Relaxed structures from a DFT study of these cases:
- an O vacancy with added 2 Cl near the interface of amorphous HfO2 on amorphous In2O3
- an O vacancy near the interface of amorphous HfO2 on amorphous In2O3

They can include metastable forms and reference structures, such as a clean host or a free molecule. Learned potentials proposed many of the starting structures, and made any amorphous part.

A periodic cell (Cl2Hf40In52O157, charge +1, net moment 1 μB), relaxed in r2SCAN:
251
Lattice="11 0 0 0 11 0 0 0 26.2338" pbc="T T T"
O 10.904 9.501 0.011
Hf 5.447 5.562 0.247
Hf 7.717 8.164 0.225
O 5.847 9.511 0.247
O 9.528 7.197 0.321
O 10.925 4.6 0.449
O 1.067 0.86 0.532
In 9.82 0.22 0.641
O 3.784 6.54 0.562
O 7.723 0.871 0.745
In 1.727 5.746 0.754
O 2.689 3.72 0.973
O 2.808 9.738 1.101
In 0.747 2.893 1.318
In 5.71 0.392 1.364
In 4.313 8.355 1.469
O 3.773 1.331 1.569
O 6.418 7.317 1.67
O 8.655 9.382 1.676
O 9.89 2.007 1.849
In 10.696 8.394 1.915
In 7.918 2.898 2.003
O 5.528 4.691 2.034
O 1.511 7.404 2.156
In 2.12 0.202 2.422
O 6.082 2.083 2.609
In 4.17 3.142 2.653
O 1.024 4.901 2.87
O 8.192 4.749 3.042
O 0.169 10.276 3.054
O 1.362 2.027 3.236
O 5.563 10.216 3.196
In 7.404 9.201 3.294
In 6.419 5.99 3.421
In 10.107 5.389 3.541
O 4.226 7.554 3.463
O 10.006 7.503 3.741
In 10.283 1.486 3.867
In 2.33 6.546 3.854
O 8.24 2.03 4.062
O 3.495 4.575 4.155
In 6.31 1.004 4.522
O 7.116 7.608 4.488
O 2.658 10.606 4.458
O 4.323 2.055 4.61
In 1.564 3.681 4.596
O 10.423 3.498 4.692
In 4.207 9.107 4.896
O 7.822 10.461 4.901
In 0.771 9.672 5.02
In 8.253 3.652 5.428
O 6.375 5.064 5.397
O 2.206 8.138 5.387
O 9.209 5.539 5.635
O 1.299 5.648 5.586
In 8.918 7.566 5.612
O 10.666 0.529 5.653
In 4.762 3.769 5.792
In 3.161 0.949 6.062
O 6.659 2.438 6.177
O 5.057 10.736 6.16
O 1.795 2.645 6.39
O 10.328 8.959 6.445
In 8.92 10.628 6.605
O 4.591 7.953 6.699
In 10.748 4.977 6.944
In 6.021 6.37 7.142
In 2.618 6.797 7.06
O 7.577 7.926 7.165
O 4.161 5.236 7.255
O 4.164 2.376 7.445
O 9.612 3.159 7.371
In 0.278 1.655 7.46
O 1.844 10.961 7.497
In 5.966 1.403 7.823
In 5.733 9.367 7.887
O 1.549 5.124 8.145
O 7.364 10.803 8.06
O 10.046 0.177 8.332
O 10.066 6.495 8.26
In 0.255 9.348 8.446
In 2.951 3.689 8.512
O 7.272 5.182 8.59
O 1.694 7.81 8.713
O 4.693 0.014 9.012
In 8.256 7.204 9.083
O 6.014 7.691 9.124
O 1.45 2.243 9.276
In 8.661 3.455 9.293
In 2.653 0.482 9.457
O 6.643 2.415 9.544
In 0.544 6.006 9.718
O 9.55 8.877 9.691
O 10.403 4.308 9.965
In 8.621 10.805 9.996
O 4.061 4.17 10.182
In 6.058 4.521 10.192
O 1.244 10.148 10.235
O 9.33 1.788 10.624
In 5.63 0.888 10.833
In 2.166 8.428 10.835
O 6.713 10.042 10.848
O 3.767 7.254 10.948
O 3.65 1.815 11.024
In 0.351 2.865 11.076
O 7.934 7.28 11.22
In 5.791 8.002 11.195
O 7.849 4.252 11.283
O 0.478 7.212 11.384
O 1.673 4.765 11.541
O 5.771 5.875 11.813
In 9.688 8.253 11.861
In 3.691 5.37 11.989
Cl 3.719 10.521 11.969
O 9.029 10.289 12.086
In 8.323 2.601 12.424
O 6.727 1.246 12.519
O 1 1.569 12.68
In 7.676 5.789 12.833
O 10.286 3.66 12.871
In 0.264 5.518 12.977
In 3.01 2.322 13.123
O 4.545 3.648 13.117
In 7.197 10.288 13.227
In 10.576 10.999 13.24
O 5.805 8.701 13.251
O 9.508 6.687 13.402
Cl 2.655 8.283 13.448
O 10.964 8.998 13.454
O 9.301 1.548 13.993
O 7.311 3.672 14.187
O 1.663 3.864 14.216
O 4.019 5.916 14.225
O 3.581 1.036 14.632
Hf 0.151 2.611 14.617
O 6.559 6.238 14.624
Hf 5.401 4.315 14.838
Hf 4.831 7.852 14.842
O 8.603 9.098 14.821
O 0.732 6.334 14.852
In 2.291 10.369 14.881
O 6.942 0.338 15.138
O 0.544 0.506 15.087
Hf 10.439 8.021 15.168
Hf 7.985 2.209 15.586
Hf 2.436 5.471 15.569
O 9.739 3.599 15.66
O 1.232 8.795 15.793
O 4.066 9.707 15.77
O 3.622 3.815 15.96
O 6.211 8.381 16.123
Hf 4.978 0.594 16.15
O 5.949 2.581 16.195
O 9.267 6.451 16.303
O 3.379 7.147 16.365
Hf 8.106 10.063 16.526
O 9.171 0.833 16.562
O 0.927 2.375 16.608
Hf 7.262 6.792 16.567
O 5.783 5.307 16.751
O 10.108 9.435 16.953
Hf 9.458 4.669 17.32
Hf 0.116 0.675 17.399
O 1.768 4.999 17.408
O 8.079 3.181 17.468
Hf 2.238 8.392 17.47
O 6.262 10.7 17.484
O 3.708 1.085 17.602
Hf 2.609 3.053 17.657
O 1.614 10.351 17.848
O 7.948 8.324 17.851
Hf 6.293 3.929 18.038
O 0.634 7.41 18.172
O 7.72 5.551 18.306
O 4.452 3.353 18.563
O 10.654 4.376 18.824
Hf 9.916 8.586 18.844
O 8.48 10.378 18.828
O 10.134 1.482 19.038
O 1.546 1.601 18.953
Hf 6.582 9.641 19.137
O 3.22 8.981 19.217
Hf 2.972 0.089 19.374
Hf 1.235 5.754 19.429
O 5.88 7.789 19.42
O 3.165 6.25 19.57
O 2.176 3.827 19.651
O 9.118 7.125 19.947
O 4.997 10.683 19.92
Hf 0.289 2.848 20.141
O 6.161 4.429 20.104
Hf 7.183 6.361 20.263
O 10.518 9.844 20.271
Hf 8.967 0.557 20.437
Hf 4.131 3.598 20.535
O 7.234 1.754 20.593
Hf 4.062 7.609 20.564
O 0.574 7.358 20.703
O 3.692 1.643 20.809
O 7.212 10.187 21.065
O 0.332 4.85 21.203
O 1.968 10.677 21.211
O 9.623 2.428 21.339
O 8.467 5.081 21.329
Hf 5.664 0.722 21.557
O 5.513 6.599 21.581
Hf 7.484 3.435 21.843
Hf 0.886 9.039 21.767
Hf 9.939 6.481 21.869
O 1.121 2.401 22.003
O 3.245 4.685 21.965
O 7.835 7.553 22.004
O 2.829 7.979 22.11
O 5.412 2.798 22.163
O 9.353 0.07 22.382
O 10.043 8.476 22.665
O 4.287 10.853 22.722
Hf 2.521 1.009 22.808
Hf 8.074 9.512 22.89
Hf 1.361 4.393 23.036
O 6.511 4.724 23.228
Hf 10.274 1.718 23.288
O 0.623 6.378 23.268
Hf 6.592 6.739 23.437
O 6.809 0.275 23.498
O 8.27 2.729 23.512
Hf 4.477 4.368 23.607
O 6.202 8.772 23.671
O 0.857 0.511 23.814
O 3.018 2.789 23.796
O 9.156 6.253 23.919
O 1.184 8.955 23.856
O 10.81 3.58 24.036
O 4.67 6.373 24.134
Hf 2.662 7.257 24.091
O 2.564 5.189 24.465
Hf 5.059 10.262 24.546
Hf 10.485 7.83 24.723
O 3.176 0.418 24.85
O 8.605 8.995 24.812
O 3.544 8.894 24.939
O 9.385 1.053 25.012
Hf 7.461 1.726 25.092
In 9.405 4.672 25.28
O 5.502 1.129 25.547
O 4.973 3.873 25.521
O 6.942 6.526 25.494
Hf 1.798 10.101 25.533
O 1.268 7.293 25.645
In 3.546 2.251 25.855
O 7.876 3.529 26.15

A periodic cell (Cl2Hf40In52O157, charge +1, net moment 1 μB), relaxed in r2SCAN:
251
Lattice="11 0 0 0 11 0 0 0 26.2338" pbc="T T T"
O 10.898 9.5 0.012
Hf 7.712 8.164 0.234
O 5.844 9.507 0.249
Hf 5.436 5.565 0.257
O 9.525 7.203 0.335
O 10.929 4.595 0.424
O 1.057 0.863 0.532
O 3.776 6.543 0.58
In 9.82 0.221 0.656
O 7.72 0.865 0.75
In 1.718 5.747 0.76
O 2.683 3.719 0.98
O 2.8 9.738 1.105
In 0.734 2.897 1.317
In 5.705 0.391 1.367
In 4.307 8.36 1.487
O 3.766 1.328 1.573
O 6.406 7.324 1.688
O 8.634 9.377 1.693
O 9.873 2.018 1.859
In 10.674 8.39 1.921
In 7.902 2.907 2.01
O 5.525 4.688 2.041
O 1.491 7.406 2.16
In 2.103 0.204 2.423
O 6.07 2.08 2.618
In 4.159 3.143 2.655
O 0.992 4.902 2.863
O 8.191 4.771 3.012
O 0.142 10.283 3.033
O 1.341 2.03 3.232
O 5.534 10.213 3.195
In 7.372 9.194 3.305
In 6.423 5.979 3.431
O 4.197 7.567 3.481
In 10.087 5.407 3.567
O 10.007 7.528 3.781
In 10.264 1.515 3.877
In 2.309 6.552 3.858
O 8.215 2.049 4.087
O 3.477 4.575 4.146
In 6.276 1.008 4.538
O 7.102 7.601 4.507
O 2.612 10.609 4.465
O 4.296 2.051 4.622
In 1.549 3.687 4.585
O 10.406 3.517 4.717
In 4.161 9.116 4.912
O 7.77 10.463 4.915
In 0.712 9.662 4.996
O 6.357 5.038 5.404
O 2.159 8.148 5.401
In 8.219 3.646 5.473
O 10.631 0.533 5.648
O 9.168 5.544 5.639
O 1.272 5.655 5.573
In 8.887 7.572 5.652
In 4.723 3.757 5.804
In 3.114 0.949 6.075
O 6.62 2.415 6.216
O 5.003 10.736 6.18
O 1.761 2.635 6.362
O 10.273 8.991 6.454
In 8.869 10.67 6.609
O 4.548 7.949 6.71
In 10.727 4.973 6.927
In 5.973 6.354 7.15
In 2.58 6.804 7.066
O 4.123 5.239 7.216
O 7.509 7.912 7.198
O 9.562 3.174 7.373
In 0.247 1.681 7.457
O 4.107 2.374 7.49
O 1.798 10.991 7.531
In 5.904 1.395 7.869
In 5.667 9.358 7.911
O 1.526 5.132 8.131
O 7.311 10.797 8.086
O 10.055 6.528 8.212
O 9.987 0.225 8.326
In 0.221 9.4 8.424
In 2.949 3.717 8.592
O 7.256 5.203 8.612
O 1.672 7.851 8.742
In 8.253 7.196 9.076
O 4.641 10.951 9.053
O 5.921 7.679 9.167
O 1.383 2.315 9.268
In 8.601 3.462 9.296
In 2.613 0.559 9.489
O 6.578 2.449 9.574
In 0.513 6.017 9.694
O 9.501 8.907 9.673
O 10.324 4.356 9.965
In 8.578 10.836 9.995
O 4.034 4.585 10.083
In 6.032 4.58 10.235
O 1.144 10.252 10.221
O 9.275 1.82 10.634
In 5.526 0.901 10.875
O 3.637 1.795 10.918
In 2.004 8.532 10.858
O 6.652 10.076 10.904
O 3.739 7.45 10.99
In 0.305 2.928 11.076
O 7.936 7.274 11.215
In 5.859 8.049 11.234
O 7.796 4.281 11.334
O 0.4 7.232 11.334
O 1.64 4.809 11.518
O 5.716 5.955 11.88
In 9.664 8.292 11.86
In 3.664 5.334 12.047
O 9.016 10.318 12.077
In 8.282 2.607 12.444
Cl 3.363 10.35 12.361
O 6.668 1.254 12.542
O 0.989 1.636 12.671
In 3.095 2.18 12.947
O 10.263 3.704 12.879
In 7.681 5.81 12.863
In 0.279 5.546 13.018
O 4.526 3.634 13.098
In 10.578 0.025 13.235
Cl 2.619 7.619 13.234
In 7.195 10.312 13.246
O 5.817 8.697 13.275
O 9.529 6.742 13.413
O 0.053 9.035 13.392
O 9.313 1.562 13.986
O 7.311 3.624 14.214
O 1.654 3.966 14.217
O 4.151 5.83 14.385
Hf 0.202 2.648 14.587
O 3.62 1.149 14.676
O 6.642 6.213 14.664
O 8.648 9.156 14.76
In 2.344 10.425 14.766
Hf 5.405 4.247 14.876
O 0.707 6.344 14.945
Hf 4.881 7.823 14.87
O 0.586 0.541 15.063
Hf 10.471 8.051 15.138
O 6.968 0.333 15.153
Hf 8.026 2.194 15.607
Hf 2.463 5.45 15.595
O 4.114 9.701 15.606
O 9.764 3.584 15.662
O 1.33 8.84 15.652
O 3.631 3.777 15.992
Hf 5 0.597 16.14
O 6.258 8.361 16.127
O 5.984 2.539 16.248
O 9.273 6.444 16.313
O 3.384 7.18 16.363
Hf 8.13 10.034 16.514
O 9.208 0.792 16.559
O 0.958 2.403 16.601
Hf 7.284 6.75 16.604
O 5.816 5.251 16.774
O 10.134 9.342 16.9
Hf 9.493 4.662 17.318
Hf 0.152 0.712 17.378
O 1.827 4.996 17.439
Hf 2.211 8.414 17.425
O 8.126 3.161 17.485
O 6.274 10.663 17.479
O 3.727 1.035 17.61
Hf 2.642 3.037 17.674
O 1.588 10.346 17.841
O 7.969 8.309 17.859
Hf 6.336 3.889 18.072
O 0.656 7.397 18.148
O 7.751 5.522 18.335
O 4.486 3.313 18.581
O 10.693 4.374 18.819
Hf 9.934 8.569 18.84
O 8.517 10.363 18.806
O 1.567 1.592 18.949
O 10.155 1.481 19.031
Hf 6.61 9.619 19.13
O 3.222 8.959 19.163
Hf 2.986 0.065 19.371
Hf 1.274 5.747 19.434
O 5.9 7.766 19.402
O 3.203 6.22 19.616
O 2.2 3.81 19.667
O 5.002 10.621 19.942
O 9.125 7.129 19.956
Hf 0.307 2.842 20.143
O 6.174 4.419 20.129
Hf 7.193 6.352 20.283
O 10.527 9.835 20.273
Hf 8.991 0.542 20.428
Hf 4.149 3.582 20.548
O 7.244 1.742 20.583
Hf 4.08 7.624 20.556
O 0.582 7.356 20.686
O 3.716 1.617 20.802
O 7.243 10.175 21.052
O 0.351 4.843 21.203
O 1.98 10.661 21.208
O 9.637 2.413 21.337
O 8.487 5.066 21.334
Hf 5.679 0.701 21.558
O 5.519 6.616 21.586
Hf 7.494 3.421 21.842
Hf 0.893 9.03 21.767
Hf 9.953 6.47 21.87
O 1.136 2.388 22.001
O 3.259 4.665 21.979
O 7.845 7.535 22.015
O 2.837 7.978 22.103
O 5.424 2.776 22.173
O 9.363 0.06 22.38
O 10.049 8.465 22.666
O 4.294 10.847 22.727
Hf 2.531 0.998 22.811
Hf 8.083 9.503 22.889
Hf 1.373 4.382 23.037
O 6.514 4.723 23.219
Hf 10.281 1.704 23.29
O 0.639 6.374 23.258
Hf 6.59 6.737 23.449
O 6.816 0.265 23.492
O 8.278 2.724 23.516
Hf 4.485 4.357 23.619
O 6.202 8.769 23.668
O 0.864 0.499 23.812
O 3.023 2.778 23.804
O 9.17 6.244 23.927
O 1.186 8.947 23.857
O 10.816 3.567 24.026
O 4.672 6.365 24.144
Hf 2.661 7.249 24.087
O 2.568 5.183 24.469
Hf 5.058 10.253 24.551
Hf 10.484 7.825 24.73
O 8.601 8.983 24.814
O 3.176 0.408 24.856
O 3.543 8.887 24.94
O 9.389 1.041 25.016
Hf 7.465 1.714 25.095
In 9.402 4.647 25.267
O 5.503 1.123 25.546
O 4.972 3.87 25.535
O 6.939 6.522 25.506
Hf 1.794 10.092 25.535
O 1.268 7.29 25.645
In 3.54 2.245 25.861
O 7.874 3.515 26.148

A periodic cell (Cl2Hf40In52O157, charge +1, net moment 1 μB), relaxed in r2SCAN:
251
Lattice="11 0 0 0 11 0 0 0 26.2338" pbc="T T T"
O 10.924 9.513 0.006
Hf 5.435 5.603 0.226
Hf 7.727 8.194 0.225
O 5.882 9.531 0.216
O 9.546 7.217 0.317
O 10.947 4.615 0.432
O 1.086 0.873 0.518
In 9.838 0.229 0.641
O 3.779 6.595 0.551
O 7.742 0.877 0.735
In 1.731 5.772 0.795
O 2.698 3.744 0.967
O 2.83 9.759 1.101
In 5.723 0.413 1.344
In 0.757 2.907 1.307
In 4.339 8.389 1.507
O 3.783 1.349 1.554
O 6.418 7.368 1.685
O 8.664 9.392 1.684
O 9.901 2.019 1.834
In 10.697 8.409 1.924
In 7.932 2.915 1.997
O 5.516 4.729 2.014
O 1.518 7.436 2.183
In 2.132 0.217 2.426
O 6.085 2.109 2.586
In 4.171 3.166 2.644
O 1.018 4.926 2.865
O 8.203 4.781 3.003
O 0.171 10.293 3.043
O 5.552 10.214 3.149
O 1.363 2.041 3.218
In 7.391 9.198 3.294
In 6.431 5.992 3.413
O 4.22 7.573 3.489
In 10.105 5.409 3.56
O 10.012 7.526 3.762
In 10.282 1.494 3.855
In 2.327 6.56 3.882
O 8.234 2.041 4.045
O 3.478 4.593 4.14
In 6.291 1.021 4.5
O 7.119 7.606 4.498
O 2.638 10.606 4.461
O 4.308 2.071 4.593
In 1.551 3.692 4.591
O 10.407 3.505 4.663
In 4.186 9.119 4.923
O 7.79 10.471 4.894
In 0.75 9.667 5.018
In 8.254 3.65 5.435
O 6.383 5.051 5.373
O 2.191 8.141 5.423
O 10.631 0.518 5.637
O 1.277 5.647 5.595
In 8.911 7.567 5.633
O 9.211 5.543 5.651
In 4.734 3.785 5.785
In 3.136 0.959 6.062
O 5.043 10.771 6.131
O 6.643 2.441 6.156
O 1.753 2.599 6.338
O 10.31 8.965 6.456
In 8.888 10.628 6.599
O 4.589 7.983 6.719
In 10.743 4.994 6.984
In 6.013 6.378 7.107
In 2.613 6.778 7.088
O 4.166 5.274 7.189
O 7.554 7.938 7.184
O 9.584 3.169 7.348
In 0.245 1.649 7.436
O 4.124 2.411 7.444
O 1.815 10.952 7.516
In 5.923 1.397 7.773
In 5.709 9.365 7.919
O 7.337 10.809 8.065
O 1.558 5.102 8.162
O 10.012 0.174 8.325
O 10.088 6.556 8.274
In 0.231 9.347 8.456
In 2.953 3.649 8.648
O 7.291 5.229 8.563
O 1.706 7.819 8.765
O 4.657 10.993 8.945
In 8.242 7.214 9.094
O 1.351 2.255 9.24
O 5.986 7.707 9.182
In 8.617 3.463 9.26
In 2.609 0.498 9.476
O 6.595 2.479 9.473
In 0.558 6.013 9.742
O 9.517 8.898 9.722
O 10.348 4.342 9.935
O 4.053 4.648 10.021
In 8.581 10.819 9.985
In 6.046 4.607 10.161
O 1.173 10.178 10.272
O 9.283 1.793 10.615
In 5.519 0.976 10.728
O 3.615 1.944 10.735
In 2.118 8.472 10.87
O 6.643 10.116 10.861
In 0.31 2.889 11.037
O 7.897 7.304 11.243
O 3.709 7.356 11.237
In 5.754 8.017 11.249
O 7.821 4.277 11.257
O 0.442 7.243 11.425
O 1.626 4.78 11.48
O 5.75 5.891 11.854
In 9.632 8.264 11.883
Cl 3.752 10.412 11.948
In 3.655 5.353 11.99
O 8.937 10.316 12.123
In 8.284 2.624 12.396
O 6.575 1.39 12.458
O 1.03 1.581 12.635
In 3.162 2.067 12.817
O 10.265 3.646 12.837
In 7.647 5.785 12.828
In 0.255 5.5 12.969
O 4.454 3.619 13.086
In 7 10.435 13.078
In 10.575 0.033 13.167
O 5.783 8.749 13.338
O 9.486 6.638 13.426
Cl 2.521 8.364 13.642
O 10.727 9.026 13.565
O 9.289 1.558 13.948
O 7.299 3.687 14.179
O 1.581 3.957 14.221
O 3.979 5.882 14.223
O 3.721 1.004 14.544
Hf 0.175 2.627 14.576
O 6.511 6.302 14.579
Hf 5.358 4.271 14.811
O 0.728 6.364 14.833
Hf 4.825 7.745 14.849
In 2.318 10.489 14.937
O 0.555 0.524 15.029
O 7.027 0.246 15.091
Hf 10.354 7.874 15.197
O 8.366 8.539 15.243
Hf 8.01 2.202 15.556
Hf 2.389 5.431 15.56
O 9.739 3.559 15.662
O 1.165 8.82 15.815
O 3.618 3.799 15.96
O 3.9 9.718 16.031
O 5.957 2.521 16.145
Hf 4.997 0.582 16.176
O 3.304 7.119 16.33
O 9.409 6.365 16.407
O 5.897 8.163 16.401
O 9.234 0.823 16.513
Hf 7.34 6.867 16.486
O 0.965 2.364 16.588
Hf 8.17 10.068 16.563
O 5.866 5.258 16.657
O 10.217 9.439 16.93
Hf 0.147 0.704 17.41
Hf 9.463 4.602 17.36
O 1.757 4.986 17.413
O 6.326 10.678 17.441
O 8.066 3.117 17.471
Hf 2.437 8.475 17.494
O 3.744 1.125 17.598
Hf 2.63 3.064 17.667
O 1.667 10.381 17.82
O 7.983 8.335 17.889
Hf 6.314 3.943 18.009
O 0.778 7.492 18.19
O 7.732 5.556 18.27
O 4.473 3.388 18.552
O 8.535 10.409 18.784
O 10.682 4.389 18.853
Hf 10.019 8.562 18.853
O 10.165 1.519 19.024
O 1.578 1.612 18.96
Hf 6.628 9.646 19.134
O 3.295 9.004 19.27
Hf 3.017 0.123 19.4
Hf 1.28 5.783 19.412
O 5.918 7.826 19.507
O 3.219 6.259 19.572
O 2.21 3.846 19.654
O 9.185 7.106 19.927
O 5.059 10.756 19.872
O 6.2 4.445 20.082
Hf 0.329 2.872 20.156
Hf 7.231 6.364 20.236
O 10.563 9.855 20.256
Hf 9.002 0.577 20.423
Hf 4.17 3.631 20.529
O 7.278 1.772 20.59
Hf 4.112 7.582 20.623
O 0.607 7.385 20.704
O 3.719 1.669 20.803
O 7.262 10.207 21.037
O 0.376 4.876 21.206
O 2.002 10.691 21.209
O 9.662 2.44 21.333
O 8.496 5.096 21.331
Hf 5.703 0.747 21.547
O 5.557 6.55 21.603
Hf 7.518 3.449 21.843
Hf 0.924 9.054 21.784
Hf 9.973 6.495 21.873
O 1.156 2.419 22.009
O 3.277 4.703 21.961
O 7.873 7.571 21.977
O 5.447 2.819 22.145
O 2.857 7.978 22.138
O 9.39 0.081 22.362
O 10.075 8.492 22.664
O 4.32 10.866 22.698
Hf 2.557 1.029 22.813
Hf 8.104 9.525 22.878
Hf 1.389 4.411 23.04
Hf 10.303 1.727 23.286
O 6.559 4.717 23.255
O 0.624 6.386 23.287
Hf 6.668 6.734 23.442
O 6.839 0.28 23.473
O 8.305 2.722 23.497
Hf 4.515 4.391 23.604
O 6.229 8.771 23.641
O 0.889 0.516 23.802
O 3.052 2.809 23.791
O 9.14 6.272 23.908
O 1.212 8.962 23.87
O 10.83 3.594 24.027
Hf 2.696 7.272 24.132
O 4.728 6.381 24.164
O 2.604 5.208 24.452
Hf 5.092 10.268 24.53
Hf 10.506 7.847 24.733
O 3.206 0.434 24.836
O 8.62 9.007 24.802
O 3.574 8.919 24.939
O 9.413 1.049 25.002
Hf 7.491 1.736 25.088
In 9.423 4.692 25.276
O 5.529 1.145 25.522
O 4.989 3.894 25.521
O 6.972 6.541 25.513
Hf 1.822 10.127 25.539
O 1.284 7.298 25.657
In 3.568 2.272 25.85
O 7.909 3.526 26.134

A periodic cell (Cl2Hf40In52O157, charge +2), relaxed in r2SCAN:
251
Lattice="11 0 0 0 11 0 0 0 26.2338" pbc="T T T"
O 10.923 9.515 0.012
Hf 5.4 5.559 0.175
Hf 7.733 8.209 0.221
O 5.86 9.543 0.232
O 9.534 7.224 0.318
O 1.088 0.872 0.518
O 10.909 4.624 0.476
In 9.813 0.224 0.625
O 3.775 6.583 0.559
O 7.72 0.901 0.737
In 1.712 5.779 0.792
O 2.689 3.752 0.959
O 2.828 9.754 1.1
In 5.709 0.42 1.348
In 0.758 2.897 1.289
In 4.342 8.384 1.469
O 3.776 1.359 1.554
O 8.676 9.439 1.673
O 9.908 2.015 1.818
O 6.483 7.474 1.769
In 10.686 8.435 1.929
In 7.934 2.901 1.971
O 5.512 4.756 1.993
O 1.49 7.444 2.181
In 2.134 0.216 2.413
O 6.081 2.132 2.581
In 4.175 3.178 2.627
O 1.035 4.941 2.878
O 8.173 4.732 3.073
O 0.185 10.303 3.084
O 1.374 2.044 3.225
O 5.565 10.245 3.191
In 7.378 9.152 3.264
In 6.404 6.015 3.403
In 10.098 5.405 3.509
O 4.225 7.558 3.46
O 9.908 7.504 3.695
In 10.299 1.472 3.831
In 2.331 6.569 3.859
O 8.256 1.998 4.015
O 3.494 4.579 4.154
O 2.69 10.602 4.432
In 6.334 1.004 4.464
O 4.34 2.052 4.579
In 1.554 3.697 4.586
O 7.042 7.616 4.551
O 10.413 3.507 4.652
In 4.227 9.104 4.895
O 7.8 10.424 4.896
In 0.805 9.713 5.06
In 8.254 3.663 5.344
O 6.371 5.052 5.365
O 2.214 8.149 5.4
O 10.645 0.544 5.643
O 9.207 5.553 5.637
O 1.298 5.657 5.594
In 8.887 7.579 5.591
In 4.767 3.76 5.767
In 3.159 0.969 6
O 6.677 2.435 6.124
O 5.059 10.735 6.196
O 1.789 2.649 6.381
O 10.313 8.952 6.428
In 8.91 10.636 6.582
O 4.597 7.935 6.699
In 10.738 4.99 6.942
In 2.624 6.777 7.048
In 6.04 6.361 7.075
O 7.573 7.929 7.188
O 4.177 5.22 7.254
In 0.264 1.652 7.433
O 4.163 2.349 7.417
O 9.624 3.151 7.352
O 1.817 10.921 7.376
In 5.963 1.358 7.724
In 5.754 9.334 7.874
O 1.551 5.106 8.146
O 7.363 10.787 8.078
O 10.051 0.151 8.322
O 10.064 6.495 8.3
In 0.184 9.269 8.427
In 2.971 3.683 8.491
O 7.271 5.196 8.546
O 1.679 7.783 8.693
O 4.671 0.01 9.038
In 8.232 7.187 9.097
O 6.004 7.707 9.163
In 2.625 0.394 9.295
O 1.517 2.186 9.285
In 8.656 3.43 9.256
O 6.635 2.418 9.44
In 0.535 5.944 9.734
O 9.521 8.868 9.732
O 10.425 4.224 9.928
In 8.62 10.789 9.998
In 6.04 4.539 10.119
O 4.079 4.031 10.197
O 1.248 10.115 10.181
O 9.308 1.75 10.62
In 5.666 0.977 10.727
In 2.12 8.369 10.774
O 6.647 10.095 10.882
O 3.743 7.255 11.005
In 0.364 2.805 11.067
O 7.841 4.24 11.206
O 7.903 7.278 11.237
In 5.775 7.98 11.23
O 3.589 1.232 11.353
O 0.446 7.196 11.383
O 1.665 4.734 11.508
O 5.755 5.842 11.775
In 9.646 8.224 11.907
In 3.687 5.321 11.952
O 8.957 10.274 12.142
Cl 3.465 10.652 12.136
In 8.323 2.622 12.4
O 6.627 1.369 12.481
O 0.988 1.559 12.701
O 10.273 3.625 12.844
In 7.666 5.747 12.804
In 0.253 5.471 12.942
O 4.505 3.635 13.095
In 7.043 10.404 13.12
In 10.579 10.991 13.221
In 2.944 2.385 13.326
O 5.765 8.755 13.263
O 9.504 6.607 13.398
Cl 2.688 8.569 13.394
O 10.812 8.982 13.537
O 9.269 1.541 13.97
O 7.315 3.717 14.139
O 1.604 3.854 14.24
O 3.989 5.951 14.188
O 6.551 6.313 14.543
Hf 0.084 2.589 14.644
O 3.558 1.049 14.736
O 0.809 6.336 14.745
Hf 5.415 4.357 14.803
Hf 4.825 7.85 14.882
O 7.005 0.258 15.104
O 0.474 0.496 15.092
Hf 10.486 7.894 15.22
O 8.493 8.598 15.238
In 2.244 10.44 15.187
Hf 7.976 2.217 15.572
Hf 2.446 5.47 15.57
O 9.688 3.591 15.661
O 1.247 8.704 15.828
O 4.091 9.72 15.81
O 3.63 3.822 15.92
O 5.952 2.57 16.115
Hf 5.015 0.599 16.18
O 6.041 8.254 16.325
O 9.463 6.38 16.396
Hf 7.405 6.886 16.444
O 3.378 7.129 16.369
O 9.182 0.872 16.544
O 0.919 2.357 16.603
O 5.881 5.321 16.643
Hf 8.168 10.076 16.594
O 10.197 9.577 17.058
Hf 0.101 0.646 17.438
Hf 9.448 4.622 17.38
O 1.759 4.992 17.398
O 8.038 3.142 17.482
Hf 2.286 8.36 17.519
O 6.316 10.703 17.476
O 3.774 1.13 17.631
Hf 2.605 3.047 17.649
O 1.766 10.39 17.694
O 7.99 8.331 17.898
Hf 6.294 3.986 18
O 0.658 7.425 18.211
O 7.739 5.582 18.259
O 4.444 3.439 18.522
O 8.476 10.407 18.84
O 1.547 1.569 18.948
O 10.668 4.362 18.858
Hf 9.948 8.58 18.875
O 10.132 1.495 19.045
Hf 6.59 9.64 19.148
O 3.201 8.986 19.278
Hf 3.004 0.094 19.376
Hf 1.238 5.75 19.448
O 5.881 7.808 19.485
O 2.18 3.813 19.638
O 3.168 6.263 19.55
O 5.017 10.709 19.895
O 9.152 7.101 19.959
O 6.181 4.454 20.07
Hf 0.306 2.837 20.155
Hf 7.204 6.371 20.245
O 10.563 9.857 20.258
Hf 8.955 0.584 20.446
Hf 4.146 3.618 20.507
O 7.241 1.772 20.599
Hf 4.077 7.579 20.604
O 0.596 7.357 20.732
O 3.713 1.659 20.782
O 7.213 10.202 21.065
O 0.349 4.851 21.216
O 1.989 10.686 21.213
O 9.633 2.442 21.342
O 8.465 5.096 21.344
Hf 5.669 0.739 21.548
O 5.53 6.559 21.613
Hf 7.493 3.449 21.849
Hf 0.91 9.046 21.778
O 3.248 4.692 21.938
Hf 9.943 6.49 21.886
O 1.127 2.402 22.012
O 7.843 7.574 21.991
O 5.417 2.828 22.141
O 2.845 7.964 22.141
O 9.365 0.076 22.373
O 10.058 8.487 22.666
O 4.299 10.859 22.706
Hf 2.527 1.012 22.809
Hf 8.082 9.522 22.889
Hf 1.365 4.396 23.044
Hf 10.281 1.721 23.29
O 6.54 4.712 23.267
O 0.585 6.364 23.308
O 6.814 0.285 23.486
O 8.287 2.728 23.502
Hf 6.65 6.728 23.452
Hf 4.489 4.377 23.572
O 6.226 8.765 23.684
O 0.865 0.507 23.811
O 3.022 2.801 23.781
O 9.097 6.276 23.923
O 1.202 8.952 23.865
O 10.821 3.58 24.054
Hf 2.686 7.265 24.126
O 4.714 6.36 24.179
O 2.59 5.201 24.441
Hf 5.077 10.271 24.534
Hf 10.496 7.846 24.731
O 3.187 0.424 24.833
O 8.63 9.032 24.813
O 3.566 8.905 24.946
O 9.383 1.054 25.004
Hf 7.461 1.742 25.08
In 9.412 4.691 25.277
O 5.504 1.142 25.527
O 4.966 3.858 25.49
O 6.933 6.559 25.549
Hf 1.813 10.112 25.535
O 1.278 7.3 25.657
In 3.539 2.258 25.838
O 7.88 3.545 26.132
